Crystal record: Zr4TaC3N2 (R-3m)

Zr4TaC3N2 was modelled from Ti4NbC3N2 (R-3m; itself a constructed crystal) by replacing Ti by Zr, then replacing Nb by Ta.

Method
The geometry is from r2SCAN (VASP, 520 eV cutoff) under symmetry constraints. Values from PBEsol (VASP), the machine-learned potential PET-OMAD-S and SG4 (VASP) follow a separate relaxation.

Computing times, on virtual CPUs of a shared Intel Xeon server
Method | k-points | One run
r2SCAN (VASP) | 11×11×11 | 3.6 min on 6 CPUs
PBEsol (VASP) | 11×11×11 | 2 min on 4 CPUs
SG4 (VASP) | 11×11×11 | 2 min on 4 CPUs
PET-OMAD-S | n/a | under 1 s on 1 CPU
One run is the wall time to compute the 10-atom cell from scratch, at fixed geometry with those k-points, plus any analysis of its bands, orbitals and charges, which differs between methods.

The formation energy's elemental references include diamond-cubic C. SG4 is a GGA for solids, built on the semiclassical atom's expansion to fourth order. The density of states is a broadened average over interpolated bands, and can be 20% or more from the value at the Fermi level itself.

Structure
data_Zr4TaC3N2
_symmetry_space_group_name_H-M 'R-3m'
_symmetry_Int_Tables_number 166
_cell_length_a 3.263
_cell_length_b 3.263
_cell_length_c 39.914
_cell_angle_alpha 90
_cell_angle_beta 90
_cell_angle_gamma 120
loop_
_atom_site_label
_atom_site_fract_x
_atom_site_fract_y
_atom_site_fract_z
C1 0 0 0.5
C2 0 0 0.3017
N1 0 0 0.0987
Zr1 0 0 0.1998
Zr2 0 0 0.3978
Ta1 0 0 0

Properties
Formation energy (eV/atom): r2SCAN gives −1.431, PBEsol gives −1.345, PET-OMAD-S gives −1.369, SG4 gives −1.310
Volume per atom (Å³): r2SCAN gives 12.26, PBEsol gives 12.00, PET-OMAD-S gives 11.95, SG4 gives 11.96
Bulk modulus (GPa): PET-OMAD-S gives 243
Density of states at E_F (states/eV per atom): r2SCAN gives 0.22, PBEsol gives 0.23, SG4 gives 0.23

It has no band gap in r2SCAN.

Stability
At 0 K, PET-OMAD-S finds no imaginary vibration in a supercell of 40 atoms.